Relaxed crystal structures

Ag8Cu8Zn8Sn7TcSe32 (C2), relaxed in r2SCAN+rVV10:
{"group": "C2", "cell": {"a": 16.363, "b": 22.85, "c": 11.558, "beta": 134.54}, "sites": [["Ag", "4c", 0.002, 0, 0.7498], ["Ag", "4c", 0.0062, 0.5074, 0.7402], ["Ag", "4c", 0.2459, 0.7476, 0.7342], ["Ag", "4c", 0.2482, 0.2525, 0.746], ["Cu", "2a", 0, 0.3796, 0], ["Cu", "2a", 0, 0.8732, 0], ["Cu", "2b", 0, 0.3781, 0.5], ["Cu", "2b", 0, 0.8762, 0.5], ["Cu", "4c", 0.2449, 0.1291, 0.9908], ["Cu", "4c", 0.249, 0.6266, 0.5035], ["Zn", "4c", 0.0013, 0.2527, 0.2497], ["Zn", "4c", 0.0011, 0.7489, 0.7445], ["Zn", "4c", 0.2456, 0.502, 0.2458], ["Zn", "4c", 0.2467, 0.0022, 0.2429], ["Sn", "2a", 0, 0.1271, 0], ["Sn", "2a", 0, 0.6269, 0], ["Sn", "2b", 0, 0.1266, 0.5], ["Sn", "4c", 0.2497, 0.3759, 0.0013], ["Sn", "4c", 0.2496, 0.8773, 0.4994], ["Tc", "2b", 0, 0.6182, 0.5], ["Se", "4c", 0.1118, 0.3159, 0.7366], ["Se", "4c", 0.112, 0.68, 0.4834], ["Se", "4c", 0.1117, 0.8136, 0.2419], ["Se", "4c", 0.1143, 0.3166, 0.2371], ["Se", "4c", 0.1154, 0.8142, 0.7364], ["Se", "4c", 0.1212, 0.4409, 0.0022], ["Se", "4c", 0.1236, 0.9362, 0.0109], ["Se", "4c", 0.1254, 0.1881, 0.4854], ["Se", "4c", 0.1249, 0.1903, 0.9898], ["Se", "4c", 0.126, 0.6893, 0.9905], ["Se", "4c", 0.1268, 0.4397, 0.5157], ["Se", "4c", 0.1267, 0.9387, 0.5164], ["Se", "4c", 0.1342, 0.0648, 0.2597], ["Se", "4c", 0.1342, 0.5655, 0.2619], ["Se", "4c", 0.1376, 0.0654, 0.7613], ["Se", "4c", 0.1461, 0.5727, 0.7664]]}

Ag8Cu8Zn8RhSn7Se32 (C2), relaxed in r2SCAN+rVV10:
{"group": "C2", "cell": {"a": 16.328, "b": 22.878, "c": 11.549, "beta": 134.64}, "sites": [["Ag", "4c", 0.0011, 0, 0.2509], ["Ag", "4c", 0.0067, 0.5061, 0.2465], ["Ag", "4c", 0.2458, 0.7477, 0.2318], ["Ag", "4c", 0.2492, 0.2534, 0.2472], ["Cu", "2a", 0, 0.3792, 0], ["Cu", "2a", 0, 0.8758, 0], ["Cu", "2b", 0, 0.3786, 0.5], ["Cu", "2b", 0, 0.8738, 0.5], ["Cu", "4c", 0.247, 0.6281, 0.0029], ["Cu", "4c", 0.2477, 0.1281, 0.4959], ["Zn", "4c", 0.0004, 0.7482, 0.7598], ["Zn", "4c", 0.0005, 0.2526, 0.7496], ["Zn", "4c", 0.2471, 0.5024, 0.747], ["Zn", "4c", 0.2498, 0.5044, 0.2555], ["Rh", "2a", 0, 0.6186, 0], ["Sn", "2a", 0, 0.1268, 0], ["Sn", "2b", 0, 0.1275, 0.5], ["Sn", "2b", 0, 0.6274, 0.5], ["Sn", "4c", 0.2494, 0.876, 0.4983], ["Sn", "4c", 0.2495, 0.8778, 0.9984], ["Se", "4c", 0.1104, 0.8138, 0.7414], ["Se", "4c", 0.1115, 0.3163, 0.2359], ["Se", "4c", 0.1116, 0.6798, 0.9855], ["Se", "4c", 0.1142, 0.3166, 0.738], ["Se", "4c", 0.116, 0.8141, 0.2369], ["Se", "4c", 0.1225, 0.4401, 0.5057], ["Se", "4c", 0.1249, 0.937, 0.5138], ["Se", "4c", 0.1261, 0.1903, 0.4911], ["Se", "4c", 0.1262, 0.4407, 0.0145], ["Se", "4c", 0.1258, 0.6897, 0.4899], ["Se", "4c", 0.1259, 0.9388, 0.0153], ["Se", "4c", 0.1265, 0.1884, 0.9867], ["Se", "4c", 0.1354, 0.0655, 0.7604], ["Se", "4c", 0.1352, 0.566, 0.7623], ["Se", "4c", 0.1373, 0.0657, 0.263], ["Se", "4c", 0.1398, 0.5728, 0.2618]]}

Ag8Cu8Zn8Sn7WSe32 (I-4), relaxed in r2SCAN+rVV10:
{"group": "I-4", "cell": {"a": 11.585, "c": 23.012}, "sites": [["Ag", "8g", 0.001, 0.2516, 0.1251], ["Ag", "8g", 0.0041, 0.2545, 0.6281], ["Cu", "2a", 0, 0, 0], ["Cu", "2b", 0, 0, 0.5], ["Cu", "4f", 0, 0.5, 0.5001], ["Cu", "8g", 0.2474, 0.2504, 0.7498], ["Zn", "8g", 0, 0.7497, 0.8753], ["Zn", "8g", 0.0006, 0.2481, 0.375], ["Sn", "2c", 0, 0.5, 0.25], ["Sn", "4e", 0, 0, 0.2496], ["Sn", "8g", 0.2494, 0.7503, 0.5], ["W", "2d", 0, 0.5, 0.75], ["Se", "8g", 0.1122, 0.3744, 0.4385], ["Se", "8g", 0.1131, 0.8747, 0.9387], ["Se", "8g", 0.1136, 0.3761, 0.9384], ["Se", "8g", 0.115, 0.6338, 0.8073], ["Se", "8g", 0.1146, 0.8771, 0.4378], ["Se", "8g", 0.1253, 0.1367, 0.8118], ["Se", "8g", 0.1247, 0.639, 0.3111], ["Se", "8g", 0.1262, 0.1363, 0.3109]]}

Ag8Cu8Zn7ZrSn8Se32 (I-4), relaxed in r2SCAN+rVV10:
{"group": "I-4", "cell": {"a": 11.64, "c": 23.248}, "sites": [["Ag", "2a", 0, 0, 0], ["Ag", "2b", 0, 0, 0.5], ["Ag", "4f", 0, 0.5, 0.0006], ["Ag", "8g", 0.2483, 0.2498, 0.2479], ["Cu", "8g", 0.0004, 0.7467, 0.1249], ["Cu", "8g", 0.0036, 0.2458, 0.6229], ["Zn", "2c", 0, 0.5, 0.25], ["Zn", "4e", 0, 0, 0.2493], ["Zn", "8g", 0.2488, 0.2488, 0.5006], ["Zr", "2d", 0, 0.5, 0.75], ["Sn", "8g", 0.0003, 0.2495, 0.3747], ["Sn", "8g", 0.0011, 0.7576, 0.8788], ["Se", "8g", 0.1095, 0.1265, 0.1857], ["Se", "8g", 0.1119, 0.1246, 0.6868], ["Se", "8g", 0.1136, 0.6253, 0.1869], ["Se", "8g", 0.1161, 0.6306, 0.6829], ["Se", "8g", 0.1206, 0.8572, 0.0615], ["Se", "8g", 0.1237, 0.362, 0.5629], ["Se", "8g", 0.1245, 0.8632, 0.5634], ["Se", "8g", 0.1257, 0.3634, 0.0639]]}

Ag8Cu8Zn8Sn7OsSe32 (I-4), relaxed in r2SCAN+rVV10:
{"group": "I-4", "cell": {"a": 11.559, "c": 23.015}, "sites": [["Ag", "8g", 0.0006, 0.25, 0.1247], ["Ag", "8g", 0.0059, 0.2529, 0.628], ["Cu", "2a", 0, 0, 0], ["Cu", "2b", 0, 0, 0.5], ["Cu", "4f", 0, 0.5, 0.5005], ["Cu", "8g", 0.245, 0.2525, 0.7486], ["Zn", "8g", 0.001, 0.2488, 0.3746], ["Zn", "8g", 0.0011, 0.7462, 0.874], ["Sn", "2c", 0, 0.5, 0.25], ["Sn", "4e", 0, 0, 0.2496], ["Sn", "8g", 0.2496, 0.7498, 0.5002], ["Os", "2d", 0, 0.5, 0.75], ["Se", "8g", 0.1123, 0.375, 0.4385], ["Se", "8g", 0.1116, 0.8733, 0.9383], ["Se", "8g", 0.1143, 0.3769, 0.938], ["Se", "8g", 0.1138, 0.6286, 0.8062], ["Se", "8g", 0.1139, 0.8763, 0.438], ["Se", "8g", 0.1249, 0.1376, 0.8116], ["Se", "8g", 0.1261, 0.6391, 0.3112], ["Se", "8g", 0.1268, 0.1366, 0.3106]]}

Ag8Cu8Zn7HfSn8Se32 (P1), relaxed in r2SCAN+rVV10:
{"group": "P1", "cell": {"a": 11.566, "b": 11.695, "c": 14.291, "alpha": 65.19, "beta": 66.02, "gamma": 89.68}, "sites": [["Ag", "1a", 0, 0, 0], ["Ag", "1a", 0.0078, 0.0099, 0.4931], ["Ag", "1a", -0.0033, 0.5055, -0.0064], ["Ag", "1a", -0.0005, 0.5047, 0.5099], ["Ag", "1a", 0.4934, 0.0039, -0.0038], ["Ag", "1a", 0.5165, 0.0074, 0.4876], ["Ag", "1a", 0.487, 0.5005, 0.0056], ["Ag", "1a", 0.4986, 0.5061, 0.4962], ["Cu", "1a", 0.8697, 0.1138, 0.25], ["Cu", "1a", 0.8726, 0.1213, 0.7491], ["Cu", "1a", 0.873, 0.6232, 0.252], ["Cu", "1a", 0.8712, 0.6302, 0.75], ["Cu", "1a", 0.3732, 0.1317, 0.2572], ["Cu", "1a", 0.389, 0.1189, 0.7297], ["Cu", "1a", 0.3774, 0.6243, 0.2526], ["Cu", "1a", 0.3694, 0.6286, 0.7492], ["Hf", "1a", 0.2564, 0.2288, -0.0127], ["Zn", "1a", 0.249, 0.2497, 0.4914], ["Zn", "1a", 0.2551, 0.7493, 0.0029], ["Zn", "1a", 0.2491, 0.7551, 0.5016], ["Zn", "1a", 0.7475, 0.2503, -0.0021], ["Zn", "1a", 0.7563, 0.2595, 0.496], ["Zn", "1a", 0.7496, 0.7501, -0.0007], ["Zn", "1a", 0.743, 0.7517, 0.4985], ["Sn", "1a", 0.1137, 0.8593, 0.2607], ["Sn", "1a", 0.1265, 0.874, 0.7482], ["Sn", "1a", 0.105, 0.3882, 0.2347], ["Sn", "1a", 0.1187, 0.3794, 0.7417], ["Sn", "1a", 0.6196, 0.8755, 0.2471], ["Sn", "1a", 0.6268, 0.8752, 0.7481], ["Sn", "1a", 0.6271, 0.3756, 0.247], ["Sn", "1a", 0.6316, 0.3743, 0.741], ["Se", "1a", 0.6995, 0.6932, 0.3691], ["Se", "1a", 0.056, 0.2779, 0.0894], ["Se", "1a", 0.9242, 0.9369, 0.3763], ["Se", "1a", 0.3067, 0.0579, 0.1428], ["Se", "1a", 0.6961, 0.6862, 0.8759], ["Se", "1a", 0.06, 0.2951, 0.624], ["Se", "1a", 0.9285, 0.9373, 0.8717], ["Se", "1a", 0.315, 0.0703, 0.6152], ["Se", "1a", 0.7142, 0.1957, 0.3657], ["Se", "1a", 0.0603, 0.7983, 0.1275], ["Se", "1a", 0.9201, 0.4494, 0.386], ["Se", "1a", 0.3116, 0.5786, 0.132], ["Se", "1a", 0.7002, 0.187, 0.8711], ["Se", "1a", 0.0586, 0.8016, 0.6272], ["Se", "1a", 0.9221, 0.4396, 0.8684], ["Se", "1a", 0.3096, 0.5737, 0.6277], ["Se", "1a", 0.205, 0.6854, 0.3774], ["Se", "1a", 0.5618, 0.3014, 0.1247], ["Se", "1a", 0.4271, 0.9414, 0.372], ["Se", "1a", 0.807, 0.0705, 0.1243], ["Se", "1a", 0.2002, 0.6889, 0.8765], ["Se", "1a", 0.5609, 0.3017, 0.6216], ["Se", "1a", 0.4278, 0.9402, 0.8677], ["Se", "1a", 0.8118, 0.0736, 0.6245], ["Se", "1a", 0.198, 0.203, 0.3632], ["Se", "1a", 0.5598, 0.8016, 0.1237], ["Se", "1a", 0.4294, 0.4363, 0.3725], ["Se", "1a", 0.8134, 0.5741, 0.1272], ["Se", "1a", 0.2078, 0.1817, 0.8469], ["Se", "1a", 0.5575, 0.7996, 0.6287], ["Se", "1a", 0.4278, 0.4373, 0.8692], ["Se", "1a", 0.8065, 0.5792, 0.629]]}

Ag8Cu8Zn8Sn7ReSe32 (I-4), relaxed in r2SCAN+rVV10:
{"group": "I-4", "cell": {"a": 11.569, "c": 23.027}, "sites": [["Ag", "8g", 0.0008, 0.2509, 0.1255], ["Ag", "8g", 0.0052, 0.2534, 0.628], ["Cu", "2a", 0, 0, 0], ["Cu", "2b", 0, 0, 0.5], ["Cu", "4f", 0, 0.5, 0.0001], ["Cu", "8g", 0.2455, 0.2525, 0.7493], ["Zn", "8g", 0.0004, 0.7476, 0.8753], ["Zn", "8g", 0.0006, 0.2487, 0.3747], ["Sn", "2c", 0, 0.5, 0.25], ["Sn", "4e", 0, 0, 0.2496], ["Sn", "8g", 0.2495, 0.7502, 0.5002], ["Re", "2d", 0, 0.5, 0.75], ["Se", "8g", 0.1124, 0.375, 0.4383], ["Se", "8g", 0.1126, 0.8743, 0.9383], ["Se", "8g", 0.1139, 0.3772, 0.9383], ["Se", "8g", 0.1136, 0.6303, 0.8063], ["Se", "8g", 0.114, 0.8767, 0.4379], ["Se", "8g", 0.1244, 0.138, 0.8118], ["Se", "8g", 0.1265, 0.1363, 0.3108], ["Se", "8g", 0.1258, 0.6399, 0.3109]]}

Ag8Cu8Zn8Sn7IrSe32 (C2), relaxed in r2SCAN+rVV10:
{"group": "C2", "cell": {"a": 16.335, "b": 22.89, "c": 11.559, "beta": 134.69}, "sites": [["Ag", "4c", 0.0009, 0, 0.7509], ["Ag", "4c", 0.0061, 0.5057, 0.747], ["Ag", "4c", 0.2459, 0.7475, 0.7327], ["Ag", "4c", 0.2489, 0.2529, 0.7467], ["Cu", "2a", 0, 0.3781, 0], ["Cu", "2a", 0, 0.8739, 0], ["Cu", "2b", 0, 0.3785, 0.5], ["Cu", "2b", 0, 0.8758, 0.5], ["Cu", "4c", 0.2472, 0.6276, 0.5027], ["Cu", "4c", 0.2482, 0.1281, 0.9959], ["Zn", "4c", 0.0003, 0.2522, 0.2493], ["Zn", "4c", 0.0002, 0.7486, 0.7419], ["Zn", "4c", 0.2473, 0.5021, 0.2471], ["Zn", "4c", 0.2495, 0.5038, 0.7546], ["Sn", "2a", 0, 0.1271, 0], ["Sn", "2a", 0, 0.6271, 0], ["Sn", "2b", 0, 0.1264, 0.5], ["Sn", "4c", 0.2495, 0.8759, 0.9985], ["Sn", "4c", 0.2497, 0.8776, 0.4988], ["Ir", "2b", 0, 0.6192, 0.5], ["Se", "4c", 0.1113, 0.6797, 0.4847], ["Se", "4c", 0.1107, 0.8138, 0.2412], ["Se", "4c", 0.1117, 0.3159, 0.7361], ["Se", "4c", 0.1142, 0.3161, 0.2381], ["Se", "4c", 0.1159, 0.8139, 0.7367], ["Se", "4c", 0.1225, 0.4397, 0.0058], ["Se", "4c", 0.1252, 0.937, 0.0139], ["Se", "4c", 0.1263, 0.188, 0.4863], ["Se", "4c", 0.1264, 0.1898, 0.9914], ["Se", "4c", 0.1257, 0.4403, 0.514], ["Se", "4c", 0.1257, 0.6895, 0.9899], ["Se", "4c", 0.1258, 0.9386, 0.515], ["Se", "4c", 0.1355, 0.5658, 0.2623], ["Se", "4c", 0.1358, 0.0652, 0.2606], ["Se", "4c", 0.1378, 0.0653, 0.7637], ["Se", "4c", 0.1385, 0.5727, 0.76]]}
